Relaxed structures: P-3m1 Co2AlSi2(01-11) on P3121 IrGe4(10-11)

5 cells of Co2AlSi2(01-11) on 2 of IrGe4(10-11), with [1-213] along [1-210]; the film is strained by +3.9% and +2.3% in the plane and −2.3% along its normal. The learned potential PET-MAD placed the film on the substrate, for up to three pairs of terminations. DFT then relaxed up to 6 Å on each side of the interface, with the rest of the substrate held and the rest of the film rigid, and the same atoms of each slab alone.

The interface (25 Al, 50 Co, 72 Ge, 18 Ir and 50 Si atoms), relaxed in r2SCAN+rVV10:
215
Lattice="6.2061 0 0 0 18.9106 0 0 0 38.4" pbc="T T F"
Ge 0.691 6.223 6.54
Ge 3.252 8.835 6.504
Ge 3.794 15.678 6.54
Ge 0.149 18.291 6.504
Ge 4.151 1.258 6.629
Ge 1.048 10.713 6.629
Ge 5.785 8.539 6.985
Ge 2.682 17.994 6.985
Ge 3.154 6.462 7.702
Ge 0.051 15.917 7.702
Ge 5.116 4.594 8.038
Ge 2.013 14.049 8.038
Ge 1.817 3.149 8.256
Ge 4.92 12.605 8.256
Ge 0.049 1.354 8.4
Ge 3.152 10.809 8.4
Ir 1.16 5.452 9.026
Ir 4.119 8.572 9.004
Ir 4.263 14.908 9.026
Ir 1.016 18.028 9.004
Ir 4.059 2.448 9.071
Ir 0.956 11.903 9.071
Ge 3.321 0.071 9.321
Ge 0.218 9.526 9.321
Ge 5.269 6.593 9.929
Ge 1.928 7.713 9.896
Ge 2.167 16.048 9.929
Ge 5.031 17.168 9.896
Ge 3.352 4.735 10.089
Ge 0.249 14.19 10.089
Ge 0.841 0.248 11.196
Ge 2.622 2.27 11.185
Ge 5.477 2.275 11.187
Ge 0.781 4.317 11.217
Ge 3.944 9.703 11.196
Ge 2.374 11.731 11.187
Ge 5.725 11.725 11.185
Ge 3.884 13.772 11.217
Ge 0.234 9.37 12.341
Ge 3.337 18.825 12.341
Ge 5.013 6.293 12.449
Ge 1.91 15.748 12.449
Ge 2.173 7.415 12.473
Ge 5.276 16.87 12.473
Ge 3.236 4.497 12.812
Ge 0.133 13.952 12.812
Ir 4.086 2.18 13.339
Ir 0.983 11.635 13.339
Ir 4.24 8.534 13.412
Ir 1.137 17.989 13.412
Ir 0.983 5.432 13.485
Ir 4.086 14.887 13.485
Ge 3.235 12.579 14.003
Ge 0.145 3.139 14.066
Ge 5.299 0.201 14.314
Ge 5 10.77 14.333
Ge 1.926 1.311 14.397
Ge 2.148 9.614 14.416
Ge 0.217 7.702 14.482
Ge 3.345 17.171 14.469
Ge 3.884 3.354 15.544
Ge 2.384 5.468 15.637
Ge 0.733 12.75 15.568
Ge 5.466 14.848 15.638
Ge 5.8 5.422 15.741
Ge 3.996 7.431 15.739
Ge 2.661 14.902 15.662
Ge 0.881 16.831 15.66
Ge 0.231 2.846 16.706
Ge 3.225 12.406 16.68
Ge 5.257 10.323 16.805
Ge 4.907 18.651 16.773
Ge 2.167 0.892 16.903
Ge 1.848 9.243 16.971
Ir 4.31 2.104 17.684
Ir 1.052 5.297 17.805
Ir 1.061 11.574 17.786
Ir 4.079 14.67 17.771
Ir 0.998 17.893 17.906
Ge 0.175 7.655 17.973
Ir 4.056 8.534 18.008
Ge 3.3 16.996 17.96
Ge 2.262 3.279 18.163
Ge 5.107 12.454 18.389
Ge 0.082 15.649 18.394
Ge 1.749 13.969 18.607
Ge 3.374 6.291 18.701
Ge 5.079 4.164 18.85
Ge 3.038 10.736 18.938
Ge 5.691 0.446 19.069
Si 0.187 10.428 20.001
Si 1.243 6.475 20.085
Si 4.925 14.14 20.235
Si 3.645 17.901 20.243
Co 5.816 8.077 20.275
Co 1.814 0.447 20.413
Si 2.488 2.674 20.43
Co 0.736 4.241 20.413
Co 3.196 15.581 20.354
Co 4.487 11.819 20.53
Al 1.178 17.043 20.472
Al 5.114 5.775 20.846
Al 4.007 9.441 20.762
Al 0.073 2.035 20.901
Al 2.642 13.276 20.905
Co 3.216 7.16 21.094
Co 0.698 14.757 21.101
Co 2.079 10.951 21.242
Co 4.416 3.443 21.285
Co 5.58 18.571 21.27
Si 1.321 8.679 21.561
Si 0.122 12.405 21.628
Si 4.938 16.241 21.648
Si 3.7 1.035 21.702
Si 2.51 4.883 21.673
Si 1.224 0.202 22.647
Si 4.993 7.8 22.611
Si 2.472 15.405 22.575
Si 0.006 4.035 22.67
Si 3.734 11.553 22.728
Co 0.562 16.824 22.934
Co 4.295 5.481 23.03
Co 3.082 9.2 22.977
Co 5.506 1.671 23.07
Co 1.787 13.026 23.053
Al 2.447 6.945 23.414
Al 1.206 10.701 23.439
Al 6.16 14.522 23.408
Al 3.67 3.167 23.477
Al 4.915 18.278 23.493
Co 3.045 0.848 23.886
Co 1.825 4.656 23.888
Co 0.6 8.413 23.852
Co 5.564 12.199 23.876
Co 4.298 15.976 23.871
Si 3.617 13.666 24.249
Si 1.126 2.294 24.267
Si 6.1 6.1 24.26
Si 4.867 9.836 24.264
Si 2.349 17.411 24.256
Si 4.832 1.451 25.288
Si 3.591 5.233 25.288
Si 2.349 9.015 25.288
Si 1.108 12.797 25.288
Si 6.073 16.579 25.288
Co 2.907 2.891 25.674
Co 1.666 6.674 25.674
Co 0.424 10.456 25.674
Co 5.389 14.238 25.674
Co 4.148 18.02 25.674
Al 2.299 0.589 26.097
Al 1.058 4.371 26.097
Al 6.023 8.153 26.097
Al 4.782 11.935 26.097
Al 3.541 15.717 26.097
Co 0.456 2.07 26.524
Co 5.42 5.852 26.524
Co 4.179 9.634 26.524
Co 2.938 13.416 26.524
Co 1.697 17.198 26.524
Si 4.736 3.513 26.907
Si 3.495 7.295 26.907
Si 2.253 11.077 26.907
Si 1.012 14.859 26.907
Si 5.977 18.641 26.907
Si 2.22 2.658 27.942
Si 0.979 6.44 27.942
Si 5.944 10.222 27.942
Si 4.703 14.004 27.942
Si 3.461 17.786 27.942
Co 1.534 0.324 28.296
Co 0.292 4.106 28.296
Co 5.257 7.888 28.296
Co 4.016 11.671 28.296
Co 2.775 15.453 28.296
Al 5.88 1.799 28.744
Al 4.639 5.582 28.744
Al 3.398 9.364 28.744
Al 2.157 13.146 28.744
Al 0.915 16.928 28.744
Co 4.042 3.284 29.144
Co 2.801 7.066 29.144
Co 1.56 10.848 29.144
Co 0.318 14.63 29.144
Co 5.283 18.413 29.144
Si 3.363 0.951 29.539
Si 2.122 4.733 29.539
Si 0.881 8.515 29.539
Si 5.846 12.297 29.539
Si 4.604 16.079 29.539
Si 0.776 0.066 30.587
Si 5.741 3.848 30.587
Si 4.5 7.63 30.587
Si 3.259 11.412 30.587
Si 2.018 15.194 30.587
Co 5.121 1.538 30.944
Co 3.88 5.32 30.944
Co 2.639 9.102 30.944
Co 1.398 12.884 30.944
Co 0.156 16.666 30.944
Al 3.318 3.028 31.547
Al 2.077 6.81 31.547
Al 0.836 10.592 31.547
Al 5.801 14.375 31.547
Al 4.559 18.157 31.547
Co 2.611 0.691 31.659
Co 1.37 4.473 31.659
Co 0.129 8.256 31.659
Co 5.094 12.038 31.659
Co 3.852 15.82 31.659
Si 0.877 2.204 31.914
Si 5.842 5.986 31.914
Si 4.601 9.768 31.914
Si 3.36 13.55 31.914
Si 2.119 17.332 31.914

The strained slab of P-3m1 Co2AlSi2(01-11) alone (25 Al, 50 Co and 50 Si atoms), relaxed in r2SCAN+rVV10:
125
Lattice="6.2061 0 0 0 18.9106 0 0 0 25.6" pbc="T T F"
Si 2.416 2.717 7.01
Si 1.174 6.5 7.01
Si 6.139 10.282 7.01
Si 4.898 14.064 7.01
Si 3.657 17.846 7.01
Co 1.892 0.44 7.231
Co 0.651 4.222 7.231
Co 5.615 8.004 7.231
Co 4.374 11.786 7.23
Co 3.133 15.568 7.231
Al 6.136 1.88 7.266
Al 4.895 5.662 7.266
Al 3.654 9.444 7.266
Al 2.413 13.226 7.266
Al 1.171 17.008 7.266
Co 4.382 3.388 7.937
Co 3.141 7.17 7.937
Co 1.9 10.952 7.937
Co 0.658 14.734 7.937
Co 5.623 18.516 7.937
Si 3.737 1.067 8.32
Si 2.496 4.849 8.32
Si 1.254 8.632 8.321
Si 0.013 12.414 8.321
Si 4.978 16.196 8.321
Si 1.18 0.194 9.371
Si 6.144 3.977 9.371
Si 4.903 7.759 9.371
Si 3.662 11.541 9.371
Si 2.421 15.323 9.371
Co 5.478 1.65 9.724
Co 4.237 5.432 9.724
Co 2.996 9.214 9.723
Co 1.754 12.996 9.723
Co 0.513 16.779 9.724
Al 3.629 3.13 10.145
Al 2.387 6.912 10.145
Al 1.146 10.694 10.145
Al 6.111 14.476 10.145
Al 4.87 18.258 10.145
Co 3.014 0.824 10.592
Co 1.773 4.606 10.592
Co 0.532 8.388 10.592
Co 5.497 12.17 10.592
Co 4.255 15.953 10.592
Si 1.085 2.271 10.954
Si 6.05 6.053 10.954
Si 4.809 9.835 10.954
Si 3.567 13.617 10.954
Si 2.326 17.399 10.954
Si 4.793 1.426 11.989
Si 3.552 5.208 11.989
Si 2.311 8.99 11.989
Si 1.07 12.772 11.989
Si 6.035 16.554 11.989
Co 2.869 2.866 12.375
Co 1.627 6.649 12.375
Co 0.386 10.431 12.375
Co 5.351 14.213 12.375
Co 4.11 17.995 12.375
Al 2.261 0.564 12.798
Al 1.02 4.346 12.798
Al 5.985 8.128 12.798
Al 4.744 11.91 12.798
Al 3.502 15.692 12.798
Co 0.417 2.045 13.224
Co 5.382 5.827 13.224
Co 4.141 9.609 13.224
Co 2.9 13.391 13.224
Co 1.659 17.173 13.224
Si 4.697 3.488 13.607
Si 3.456 7.27 13.607
Si 2.215 11.052 13.607
Si 0.974 14.834 13.607
Si 5.939 18.616 13.607
Si 2.182 2.632 14.642
Si 0.941 6.415 14.642
Si 5.906 10.197 14.642
Si 4.664 13.979 14.642
Si 3.423 17.761 14.642
Co 1.495 0.299 14.996
Co 0.254 4.081 14.996
Co 5.219 7.863 14.996
Co 3.978 11.645 14.996
Co 2.736 15.428 14.996
Al 5.842 1.774 15.445
Al 4.601 5.556 15.445
Al 3.359 9.339 15.445
Al 2.118 13.121 15.445
Al 0.877 16.903 15.445
Co 4.004 3.259 15.844
Co 2.763 7.041 15.844
Co 1.521 10.823 15.844
Co 0.28 14.605 15.844
Co 5.245 18.387 15.844
Si 3.325 0.926 16.239
Si 2.083 4.708 16.239
Si 0.842 8.49 16.239
Si 5.807 12.272 16.239
Si 4.566 16.054 16.239
Si 0.738 0.041 17.288
Si 5.703 3.823 17.288
Si 4.462 7.605 17.288
Si 3.221 11.387 17.288
Si 1.979 15.169 17.288
Co 5.083 1.512 17.644
Co 3.842 5.295 17.644
Co 2.6 9.077 17.644
Co 1.359 12.859 17.644
Co 0.118 16.641 17.644
Al 3.28 3.003 18.248
Al 2.039 6.785 18.248
Al 0.798 10.567 18.248
Al 5.762 14.35 18.248
Al 4.521 18.132 18.248
Co 2.573 0.666 18.36
Co 1.332 4.448 18.36
Co 0.09 8.23 18.36
Co 5.055 12.013 18.36
Co 3.814 15.795 18.36
Si 0.839 2.179 18.614
Si 5.804 5.961 18.614
Si 4.563 9.743 18.614
Si 3.322 13.525 18.614
Si 2.08 17.307 18.614

The interface (25 Al, 50 Co, 72 Ge, 18 Ir and 50 Si atoms), relaxed in r2SCAN+rVV10:
215
Lattice="6.2061 0 0 0 18.9106 0 0 0 38.4" pbc="T T F"
Ge 3.25 6.456 6.63
Ge 0.147 15.911 6.63
Ge 5.208 4.513 6.866
Ge 2.105 13.968 6.866
Ge 1.815 3.09 7.024
Ge 4.918 12.545 7.024
Ge 6.166 1.3 7.159
Ge 3.063 10.755 7.159
Ir 1.19 5.4 7.737
Ir 4.04 8.587 7.712
Ir 4.293 14.855 7.737
Ir 0.937 18.043 7.712
Ge 3.179 0.12 7.841
Ir 4.061 2.445 7.835
Ge 0.076 9.575 7.841
Ir 0.958 11.901 7.835
Ge 1.806 7.778 8.511
Ge 4.909 17.233 8.511
Ge 5.337 6.661 8.557
Ge 2.233 16.116 8.557
Ge 3.384 4.737 8.78
Ge 0.281 14.192 8.78
Ge 0.866 0.259 9.859
Ge 2.605 2.232 9.868
Ge 5.5 2.256 9.87
Ge 0.785 4.298 9.884
Ge 3.969 9.715 9.859
Ge 2.397 11.712 9.87
Ge 5.708 11.687 9.868
Ge 3.888 13.754 9.884
Ge 0.248 9.35 10.933
Ge 3.351 18.805 10.933
Ge 5.023 6.306 11.077
Ge 2.166 7.421 11.079
Ge 1.92 15.761 11.077
Ge 5.269 16.876 11.079
Ge 3.239 4.502 11.426
Ge 0.136 13.957 11.426
Ir 4.086 2.18 11.983
Ir 0.983 11.635 11.983
Ir 0.983 5.432 12.129
Ir 4.24 8.534 12.056
Ir 4.086 14.887 12.129
Ir 1.137 17.989 12.056
Ge 0.133 3.115 12.656
Ge 3.236 12.57 12.656
Ge 5.276 0.197 12.995
Ge 1.91 1.319 13.019
Ge 2.173 9.653 12.995
Ge 5.013 10.775 13.019
Ge 0.234 7.697 13.127
Ge 3.337 17.153 13.127
Ge 3.842 3.311 14.241
Ge 0.709 12.767 14.239
Ge 0.763 16.792 14.202
Ge 2.33 5.363 14.311
Ge 5.718 5.352 14.301
Ge 3.935 7.398 14.337
Ge 2.574 14.809 14.259
Ge 5.416 14.803 14.277
Ge 3.201 12.447 15.335
Ge 0.153 2.94 15.358
Ge 2.102 0.978 15.466
Ge 1.886 9.381 15.544
Ge 5.287 10.438 15.522
Ge 5.058 18.904 15.519
Ge 3.289 17.06 15.775
Ge 0.176 7.535 16.12
Ir 4.015 14.734 16.449
Ir 0.996 17.887 16.389
Ir 4.209 2.178 16.47
Ir 0.927 5.181 16.476
Ir 1.118 11.666 16.503
Ir 4.094 8.551 16.654
Ge 0.132 15.588 16.956
Ge 3.203 6.213 17.093
Ge 5.058 12.602 17.116
Ge 2.023 2.964 17.238
Ge 4.959 4.451 17.639
Ge 1.867 13.898 17.581
Ge 3.205 10.773 17.673
Ge 6.091 1.935 18.145
Ge 5.635 17.974 18.281
Ge 2.301 17.692 18.474
Ge 3.619 0.841 18.555
Ge 2.249 8.242 18.558
Ge 5.925 8.714 18.563
Ge 4.086 15.754 18.778
Ge 1.742 4.823 18.884
Ge 6.17 11.3 18.855
Si 5.662 3.525 20.017
Si 1.864 14.718 20.005
Co 3.909 5.011 20.115
Si 3.23 11.001 20.104
Si 4.479 7.246 20.18
Co 0.115 16.31 20.227
Co 5.235 1.148 20.255
Co 1.415 12.492 20.333
Si 0.735 18.545 20.354
Al 3.273 2.708 20.576
Al 5.712 13.986 20.591
Al 2.115 6.502 20.791
Co 2.784 8.736 20.755
Al 4.503 17.759 20.756
Al 0.99 10.217 20.922
Co 2.728 0.394 20.952
Co 1.38 4.186 21.077
Co 0.21 7.938 21.082
Co 5.205 11.702 21.064
Co 3.83 15.405 21.075
Si 5.651 5.551 21.543
Si 4.656 9.468 21.483
Si 3.216 13.129 21.511
Si 0.709 1.869 21.55
Si 1.893 16.731 21.602
Si 4.389 0.939 22.541
Si 3.174 4.691 22.501
Si 5.627 16.023 22.517
Si 0.68 12.346 22.557
Co 2.499 2.393 22.839
Si 1.754 8.412 22.779
Co 1.191 6.144 22.933
Co 4.966 13.733 22.888
Co 3.677 17.49 22.893
Co 6.18 9.938 23.002
Al 1.869 0.075 23.293
Al 5.521 7.612 23.31
Al 4.356 11.446 23.332
Al 0.631 3.853 23.358
Al 3.121 15.188 23.367
Co 4.951 5.321 23.748
Co 3.696 9.112 23.668
Co 0.025 1.55 23.752
Co 2.507 12.893 23.765
Co 1.235 16.666 23.766
Si 5.509 18.114 24.14
Si 4.275 2.985 24.151
Si 3.022 6.71 24.183
Si 1.792 10.61 24.171
Si 0.545 14.347 24.165
Si 1.767 2.143 25.176
Si 0.525 5.925 25.176
Si 5.49 9.707 25.176
Si 4.249 13.489 25.176
Si 3.008 17.271 25.176
Co 6.048 3.583 25.562
Co 4.807 7.365 25.562
Co 3.565 11.148 25.562
Co 2.324 14.93 25.562
Co 1.083 18.712 25.562
Al 5.441 1.281 25.985
Al 4.199 5.063 25.985
Al 2.958 8.845 25.985
Al 1.717 12.627 25.985
Al 0.476 16.409 25.985
Co 3.597 2.762 26.412
Co 2.355 6.544 26.412
Co 1.114 10.326 26.412
Co 6.079 14.108 26.412
Co 4.838 17.89 26.412
Si 2.912 0.422 26.795
Si 1.671 4.205 26.795
Si 0.43 7.987 26.795
Si 5.394 11.769 26.795
Si 4.153 15.551 26.795
Si 5.361 3.349 27.83
Si 4.12 7.131 27.83
Si 2.879 10.914 27.83
Si 1.638 14.696 27.83
Si 0.396 18.478 27.83
Co 4.675 1.016 28.183
Co 3.433 4.798 28.183
Co 2.192 8.58 28.183
Co 0.951 12.362 28.183
Co 5.916 16.144 28.183
Al 2.815 2.491 28.632
Al 1.574 6.273 28.632
Al 0.333 10.056 28.632
Al 5.298 13.838 28.632
Al 4.056 17.62 28.632
Co 2.218 0.194 29.032
Co 0.977 3.976 29.032
Co 5.942 7.758 29.032
Co 4.701 11.54 29.032
Co 3.459 15.322 29.032
Si 0.298 1.643 29.427
Si 5.263 5.425 29.427
Si 4.022 9.207 29.427
Si 2.78 12.989 29.427
Si 1.539 16.771 29.427
Si 3.918 0.758 30.475
Si 2.676 4.54 30.475
Si 1.435 8.322 30.475
Si 0.194 12.104 30.475
Si 5.159 15.886 30.475
Co 2.056 2.229 30.831
Co 0.815 6.011 30.831
Co 5.78 9.794 30.831
Co 4.539 13.576 30.831
Co 3.297 17.358 30.831
Al 0.253 3.72 31.435
Al 5.218 7.502 31.435
Al 3.977 11.284 31.435
Al 2.736 15.066 31.435
Al 1.494 18.849 31.435
Co 5.752 1.383 31.547
Co 4.511 5.165 31.547
Co 3.27 8.947 31.547
Co 2.029 12.729 31.547
Co 0.787 16.512 31.547
Si 4.019 2.896 31.802
Si 2.777 6.678 31.802
Si 1.536 10.46 31.802
Si 0.295 14.242 31.802
Si 5.26 18.024 31.802
